Relaxed structures: Sc3S4

In Sc3S4, one S atom in 16 (4-fold site) was replaced by P, Cl or Se. All runs used one cell of 28 atoms, in which the atoms and the lattice relaxed.

Sc3S4 (P-1), relaxed in r2SCAN:
{"group": "P-1", "cell": {"a": 3.68, "b": 6.379, "c": 6.4, "alpha": 79.17, "beta": 89.99, "gamma": 73.27}, "sites": [["S", "2i", 0.1305, 0.7396, 0.3653], ["S", "2i", 0.3755, 0.2493, 0.1213], ["Sc", "1a", 0, 0, 0], ["Sc", "2i", 0.2449, 0.51, 0.7419]]}

Sc3S4 (P-1), relaxed in PBEsol:
{"group": "P-1", "cell": {"a": 3.632, "b": 6.289, "c": 6.299, "alpha": 79.37, "beta": 89.98, "gamma": 73.27}, "sites": [["S", "2i", 0.1279, 0.745, 0.3687], ["S", "2i", 0.3762, 0.2479, 0.1252], ["Sc", "1a", 0, 0, 0], ["Sc", "2i", 0.247, 0.5058, 0.7431]]}

Sc3S4 (P-1), relaxed in r2SCAN+D3(BJ)-ATM:
{"group": "P-1", "cell": {"a": 3.664, "b": 6.34, "c": 6.36, "alpha": 79.34, "beta": 89.98, "gamma": 73.24}, "sites": [["S", "2i", 0.1291, 0.7423, 0.3669], ["S", "2i", 0.3756, 0.249, 0.1226], ["Sc", "1a", 0, 0, 0], ["Sc", "2i", 0.2457, 0.5084, 0.7419]]}

Sc3S4 (P-1), relaxed in HSE06:
{"group": "P-1", "cell": {"a": 3.667, "b": 6.367, "c": 6.388, "alpha": 79.1, "beta": 89.99, "gamma": 73.3}, "sites": [["S", "2i", 0.1306, 0.7392, 0.3649], ["S", "2i", 0.3754, 0.2494, 0.1212], ["Sc", "1a", 0, 0, 0], ["Sc", "2i", 0.2445, 0.5107, 0.7425]]}

P substituting for S (4-fold site) in Sc3S4 (P-1), 1 in 16, relaxed in r2SCAN:
28
Lattice="-4.8618 -1.8463 -6.2849 -6.1118 5.5351 0.0217 1.2524 7.3816 -6.3063" pbc="T T T"
Sc -9.693 11.067 -12.542
S -5.293 7.394 -11.842
Sc -6.962 9.26 -10.935
P -2.521 5.535 -10.274
S -8.572 7.358 -10.277
S -6.003 5.53 -8.573
S -5.992 9.207 -8.572
Sc -1.532 5.54 -7.961
Sc -7.657 3.687 -7.909
Sc -7.651 7.376 -7.904
S -3.185 3.684 -7.04
S -9.294 5.544 -7.039
S -3.18 7.382 -7.034
Sc -4.861 1.842 -6.284
Sc -4.856 5.54 -6.286
Sc -4.858 9.227 -6.283
S -6.527 3.692 -5.535
S -0.421 5.527 -5.544
S -6.533 7.376 -5.525
Sc -2.057 3.693 -4.674
Sc -2.046 7.381 -4.666
Sc -8.216 5.499 -4.624
S -3.717 1.869 -3.996
S -3.71 5.539 -3.997
S -1.14 3.692 -2.294
S -7.252 5.552 -2.27
Sc -2.794 1.844 -1.622
S -4.435 3.683 -0.758

P substituting for S (4-fold site) in Sc3S4 (P-1), 1 in 16, relaxed in PBEsol:
28
Lattice="-4.8073 -1.8212 -6.2007 -6.0252 5.4616 0.0069 1.2186 7.2822 -6.2069" pbc="T T T"
S -5.243 7.296 -11.646
Sc -6.909 9.132 -10.794
P -2.553 5.46 -10.097
S -8.515 7.262 -10.119
S -5.898 5.457 -8.48
S -5.89 9.085 -8.478
Sc -7.543 3.64 -7.8
Sc -1.502 5.465 -7.825
Sc -7.537 7.277 -7.795
S -3.159 3.635 -6.968
S -9.182 5.47 -6.977
S -3.156 7.283 -6.96
Sc -4.807 1.821 -6.199
Sc -10.809 3.639 -6.175
Sc -4.803 5.463 -6.202
Sc -4.805 9.102 -6.199
S -6.447 3.643 -5.44
S -0.423 5.453 -5.432
S -6.453 7.276 -5.431
Sc -2.064 3.643 -4.615
Sc -8.13 5.43 -4.583
Sc -2.055 7.283 -4.608
S -3.713 1.842 -3.921
S -3.706 5.465 -3.923
S -1.092 3.643 -2.283
S -7.117 5.478 -2.276
Sc -2.733 1.821 -1.596
S -4.376 3.635 -0.78

P substituting for S (4-fold site) in Sc3S4 (P-1), 1 in 16, relaxed in r2SCAN+D3(BJ)-ATM:
28
Lattice="-4.8423 -1.8383 -6.2573 -6.0741 5.5115 0.0113 1.234 7.3499 -6.2683" pbc="T T T"
Sc -9.656 11.02 -12.488
S -5.28 7.363 -11.774
Sc -6.947 9.219 -10.886
P -2.541 5.511 -10.208
S -8.557 7.327 -10.222
S -5.961 5.507 -8.546
S -5.949 9.168 -8.545
Sc -7.612 3.672 -7.877
Sc -1.525 5.516 -7.916
Sc -7.606 7.345 -7.872
S -3.177 3.668 -7.014
S -9.248 5.52 -7.023
S -3.172 7.351 -7.008
Sc -4.842 1.835 -6.256
Sc -4.837 5.516 -6.258
Sc -4.839 9.187 -6.255
S -6.496 3.676 -5.505
S -0.428 5.504 -5.504
S -6.503 7.344 -5.496
Sc -2.063 3.677 -4.65
Sc -8.182 5.477 -4.613
Sc -2.054 7.349 -4.643
S -3.721 1.86 -3.968
S -3.715 5.515 -3.969
S -1.117 3.676 -2.294
S -7.191 5.528 -2.281
Sc -2.768 1.836 -1.617
S -4.408 3.667 -0.77

P substituting for S (4-fold site) in Sc3S4 (P-1), 1 in 16, relaxed in HSE06:
28
Lattice="-4.8451 -1.8415 -6.2678 -6.0986 5.5168 0.0288 1.2592 7.3594 -6.2969" pbc="T T T"
Sc -9.657 11.028 -12.508
S -5.268 7.374 -11.816
Sc -6.935 9.233 -10.908
P -2.508 5.519 -10.252
S -8.537 7.333 -10.251
S -5.982 5.509 -8.547
S -5.968 9.175 -8.547
Sc -7.636 3.672 -7.883
Sc -1.518 5.523 -7.945
Sc -7.625 7.352 -7.878
S -3.169 3.671 -7.023
S -9.265 5.527 -7.016
S -3.162 7.358 -7.016
Sc -4.843 1.834 -6.267
Sc -4.835 5.526 -6.27
Sc -4.838 9.199 -6.265
S -6.505 3.68 -5.52
S -0.413 5.51 -5.535
S -6.513 7.35 -5.508
Sc -2.041 3.683 -4.668
Sc -2.029 7.357 -4.659
Sc -8.194 5.479 -4.607
S -3.702 1.865 -3.988
S -3.693 5.523 -3.989
S -1.137 3.679 -2.286
S -7.235 5.535 -2.254
Sc -2.792 1.838 -1.612
S -4.424 3.67 -0.753

Cl substituting for S (4-fold site) in Sc3S4 (P-1), 1 in 16, relaxed in r2SCAN:
28
Lattice="-4.8831 -1.8364 -6.2824 -6.1072 5.5136 -0.0051 1.2217 7.3502 -6.278" pbc="T T T"
S -5.315 7.327 -11.804
Sc -6.894 9.117 -10.968
Cl -2.554 5.509 -10.252
S -8.63 7.376 -10.265
S -6.02 5.519 -8.58
S -6.035 9.213 -8.581
Sc -7.673 3.679 -7.907
Sc -7.68 7.361 -7.909
Sc -1.563 5.505 -7.773
S -3.211 3.679 -7.042
S -9.322 5.505 -7.042
S -3.213 7.347 -7.046
Sc -4.893 1.851 -6.284
Sc -4.892 5.504 -6.274
Sc -4.878 9.184 -6.282
S -6.575 3.678 -5.513
S -0.429 5.521 -5.48
S -6.549 7.368 -5.522
Sc -2.101 3.675 -4.651
Sc -8.14 5.581 -4.714
Sc -2.103 7.356 -4.655
S -3.752 1.817 -3.987
S -3.755 5.513 -3.975
S -1.141 3.673 -2.299
S -7.266 5.489 -2.341
Sc -2.799 1.835 -1.635
S -4.429 3.685 -0.74
Sc -0.065 0.003 -0.113

Cl substituting for S (4-fold site) in Sc3S4 (P-1), 1 in 16, relaxed in PBEsol:
28
Lattice="-4.8263 -1.8134 -6.1965 -6.0214 5.4399 -0.0151 1.1947 7.2527 -6.1807" pbc="T T T"
S -5.258 7.23 -11.612
Sc -6.846 8.999 -10.819
Cl -2.564 5.435 -10.085
S -8.563 7.275 -10.105
S -5.915 5.444 -8.481
S -5.927 9.089 -8.482
Sc -7.56 3.628 -7.792
Sc -7.565 7.262 -7.793
Sc -1.533 5.432 -7.659
S -3.182 3.63 -6.965
S -9.209 5.433 -6.979
S -3.183 7.249 -6.969
Sc -4.834 1.823 -6.199
Sc -4.833 5.431 -6.188
Sc -4.82 9.063 -6.195
S -6.488 3.627 -5.418
S -0.429 5.447 -5.374
S -6.463 7.269 -5.425
Sc -8.062 5.501 -4.661
Sc -2.099 3.627 -4.591
Sc -2.101 7.256 -4.595
S -3.742 1.793 -3.913
S -3.745 5.44 -3.901
S -1.092 3.625 -2.287
S -7.13 5.415 -2.337
Sc -2.741 1.81 -1.606
S -4.372 3.633 -0.764
Sc -0.059 0.002 -0.103

Cl substituting for S (4-fold site) in Sc3S4 (P-1), 1 in 16, relaxed in r2SCAN+D3(BJ)-ATM:
28
Lattice="-4.8621 -1.8286 -6.2535 -6.0695 5.49 -0.0139 1.2051 7.3189 -6.2404" pbc="T T T"
S -5.299 7.296 -11.735
Sc -6.88 9.08 -10.915
Cl -2.573 5.485 -10.186
S -8.61 7.344 -10.209
S -5.976 5.496 -8.55
S -5.991 9.173 -8.551
Sc -7.628 3.663 -7.872
Sc -7.635 7.329 -7.873
Sc -1.554 5.482 -7.736
S -3.202 3.664 -7.016
S -9.275 5.482 -7.025
S -3.203 7.316 -7.02
Sc -4.872 1.842 -6.255
Sc -4.857 9.145 -6.253
Sc -4.871 5.481 -6.245
S -6.542 3.662 -5.483
S -6.516 7.336 -5.491
S -0.435 5.497 -5.442
Sc -8.109 5.555 -4.697
Sc -2.104 3.659 -4.628
Sc -2.106 7.324 -4.632
S -3.753 1.809 -3.959
S -3.756 5.49 -3.948
S -1.118 3.658 -2.298
S -7.205 5.466 -2.348
Sc -2.774 1.827 -1.628
S -4.403 3.668 -0.752
Sc -0.061 0.003 -0.108

Cl substituting for S (4-fold site) in Sc3S4 (P-1), 1 in 16, relaxed in HSE06:
28
Lattice="-4.8684 -1.8284 -6.2648 -6.0946 5.495 -0.0022 1.2208 7.324 -6.2643" pbc="T T T"
S -5.296 7.3 -11.773
Sc -6.869 9.086 -10.946
Cl -2.543 5.49 -10.229
S -8.605 7.353 -10.238
S -6.004 5.503 -8.557
S -6.021 9.184 -8.557
Sc -7.65 3.667 -7.883
Sc -7.661 7.338 -7.883
Sc -1.56 5.486 -7.746
S -3.2 3.666 -7.025
S -9.299 5.487 -7.022
S -3.204 7.323 -7.03
Sc -4.884 1.849 -6.266
Sc -4.88 5.481 -6.256
Sc -4.866 9.15 -6.265
S -6.559 3.667 -5.495
S -0.424 5.5 -5.462
S -6.532 7.345 -5.504
Sc -8.117 5.562 -4.705
Sc -2.096 3.662 -4.642
Sc -2.096 7.332 -4.649
S -3.741 1.808 -3.976
S -3.744 5.495 -3.964
S -1.138 3.661 -2.294
S -7.253 5.468 -2.333
Sc -2.789 1.828 -1.627
S -4.419 3.673 -0.736
Sc -0.069 0.007 -0.112

Se substituting for S (4-fold site) in Sc3S4 (P-1), 1 in 16, relaxed in r2SCAN:
28
Lattice="-4.8882 -1.8451 -6.3041 -6.1143 5.5252 -0.0003 1.2311 7.3691 -6.3015" pbc="T T T"
S -5.334 7.366 -11.87
Sc -6.951 9.191 -10.98
Se -2.633 5.524 -10.255
S -8.618 7.359 -10.302
S -6.029 5.522 -8.598
S -6.02 9.204 -8.601
Sc -7.687 3.681 -7.934
Sc -1.546 5.52 -7.876
Sc -7.683 7.367 -7.932
S -9.324 5.528 -7.073
S -3.202 3.68 -7.047
S -3.198 7.365 -7.044
Sc -4.887 1.847 -6.307
Sc -4.882 5.522 -6.297
Sc -4.874 9.203 -6.301
S -6.568 3.684 -5.547
S -0.431 5.523 -5.531
S -6.555 7.37 -5.547
Sc -2.079 3.684 -4.67
Sc -8.194 5.542 -4.694
Sc -2.075 7.369 -4.667
S -3.743 1.85 -4.007
S -3.735 5.528 -3.998
S -1.142 3.685 -2.302
S -7.265 5.524 -2.329
Sc -2.807 1.843 -1.639
S -4.433 3.681 -0.76
Sc -6.133 5.527 -0.07

Se substituting for S (4-fold site) in Sc3S4 (P-1), 1 in 16, relaxed in PBEsol:
28
Lattice="-4.8317 -1.8223 -6.2184 -6.0276 5.4515 -0.0111 1.2032 7.2716 -6.2034" pbc="T T T"
S -5.276 7.267 -11.676
Sc -6.896 9.068 -10.833
Se -2.657 5.45 -10.079
S -8.552 7.262 -10.142
S -5.921 5.447 -8.5
S -5.913 9.081 -8.503
Sc -7.571 3.631 -7.821
Sc -1.512 5.447 -7.752
Sc -7.565 7.267 -7.818
S -3.172 3.631 -6.971
S -9.209 5.453 -7.008
S -3.168 7.266 -6.968
Sc -4.83 1.82 -6.222
Sc -4.825 5.448 -6.21
Sc -4.816 9.082 -6.214
S -6.482 3.634 -5.451
S -6.469 7.271 -5.451
S -0.429 5.45 -5.42
Sc -2.081 3.635 -4.611
Sc -8.113 5.466 -4.646
Sc -2.076 7.271 -4.608
S -3.735 1.824 -3.933
S -3.726 5.455 -3.924
S -1.093 3.635 -2.29
S -7.13 5.45 -2.33
Sc -2.747 1.818 -1.612
S -4.374 3.631 -0.78
Sc -6.046 5.453 -0.08

Se substituting for S (4-fold site) in Sc3S4 (P-1), 1 in 16, relaxed in r2SCAN+D3(BJ)-ATM:
28
Lattice="-4.8677 -1.8374 -6.276 -6.0768 5.5015 -0.0093 1.2143 7.3376 -6.2641" pbc="T T T"
S -5.319 7.334 -11.803
Sc -6.935 9.152 -10.929
Se -2.65 5.5 -10.19
S -8.6 7.328 -10.247
S -5.987 5.499 -8.569
S -5.976 9.165 -8.572
Sc -7.642 3.665 -7.901
Sc -7.638 7.335 -7.898
Sc -1.537 5.496 -7.835
S -9.278 5.504 -7.055
S -3.193 3.665 -7.021
S -3.188 7.333 -7.018
Sc -4.867 1.839 -6.279
Sc -4.862 5.498 -6.268
Sc -4.854 9.164 -6.272
S -6.536 3.668 -5.517
S -0.436 5.5 -5.492
S -6.524 7.338 -5.517
Sc -8.162 5.518 -4.68
Sc -2.084 3.668 -4.647
Sc -2.079 7.337 -4.644
S -3.745 1.842 -3.979
S -3.737 5.504 -3.971
S -1.119 3.669 -2.302
S -7.204 5.501 -2.338
Sc -2.782 1.835 -1.634
S -4.407 3.665 -0.771
Sc -6.095 5.503 -0.078

Se substituting for S (4-fold site) in Sc3S4 (P-1), 1 in 16, relaxed in HSE06:
28
Lattice="-4.8762 -1.8378 -6.2879 -6.1042 5.5056 0.0028 1.2317 7.3423 -6.2888" pbc="T T T"
S -5.32 7.34 -11.843
Sc -6.929 9.16 -10.957
S -8.595 7.333 -10.278
Se -2.626 5.504 -10.232
S -6.018 5.504 -8.575
S -6.008 9.172 -8.577
Sc -7.674 3.668 -7.91
Sc -1.544 5.5 -7.853
Sc -7.671 7.342 -7.907
S -9.304 5.509 -7.053
S -3.192 3.667 -7.031
S -3.187 7.339 -7.027
Sc -4.877 1.843 -6.29
Sc -4.871 5.502 -6.281
Sc -4.863 9.168 -6.285
S -6.555 3.671 -5.532
S -0.427 5.503 -5.518
S -6.543 7.344 -5.532
Sc -2.068 3.67 -4.663
Sc -8.174 5.521 -4.684
Sc -2.064 7.343 -4.66
S -3.732 1.843 -3.998
S -3.723 5.508 -3.99
S -1.142 3.671 -2.295
S -7.253 5.506 -2.319
Sc -2.806 1.836 -1.63
S -4.425 3.668 -0.756
Sc -6.124 5.508 -0.067
